Relaxed structures: Fm-3m PaAs(100) on I4/mmm BaO2(001)

4 cells of PaAs(100) on 5 of BaO2(001), with [01-1] along [120]; the film is strained by +3.9% and +3.9% in the plane and −1.1% along its normal. The learned potential PET-MAD placed the film on the substrate, for up to three pairs of terminations. DFT then relaxed up to 6 Å on each side of the interface, with the rest of the substrate held and the rest of the film rigid, and the same atoms of each slab alone.

The strained slab of Fm-3m PaAs(100) alone (16 As and 16 Pa atoms), relaxed in r2SCAN+rVV10:
32
Lattice="3.7904 7.5807 0 -7.5807 3.7904 0 0 0 22.4" pbc="T T F"
As -2.448 2.675 6.731
As -6.239 4.571 6.731
As -0.554 6.466 6.732
As -4.343 8.361 6.731
Pa 0.398 3.626 7.061
Pa -3.393 5.521 7.061
Pa 2.293 7.417 7.06
Pa -1.497 9.312 7.06
Pa -2.442 2.687 9.723
Pa -6.215 4.589 9.723
Pa -0.529 6.485 9.723
Pa -4.337 8.373 9.723
As 0.4 3.635 9.826
As -3.373 5.535 9.826
As 2.313 7.431 9.826
As -1.495 9.321 9.826
As -2.438 2.693 12.58
As -6.228 4.588 12.58
As -0.542 6.483 12.58
As -4.333 8.379 12.58
Pa 0.41 3.64 12.659
Pa -3.38 5.535 12.659
Pa 2.305 7.43 12.659
Pa -1.485 9.325 12.659
Pa -2.444 2.664 15.295
Pa -6.234 4.56 15.295
Pa -0.548 6.455 15.295
Pa -4.339 8.35 15.295
As 0.391 3.603 15.606
As -3.399 5.498 15.606
As 2.287 7.393 15.606
As -1.504 9.289 15.606
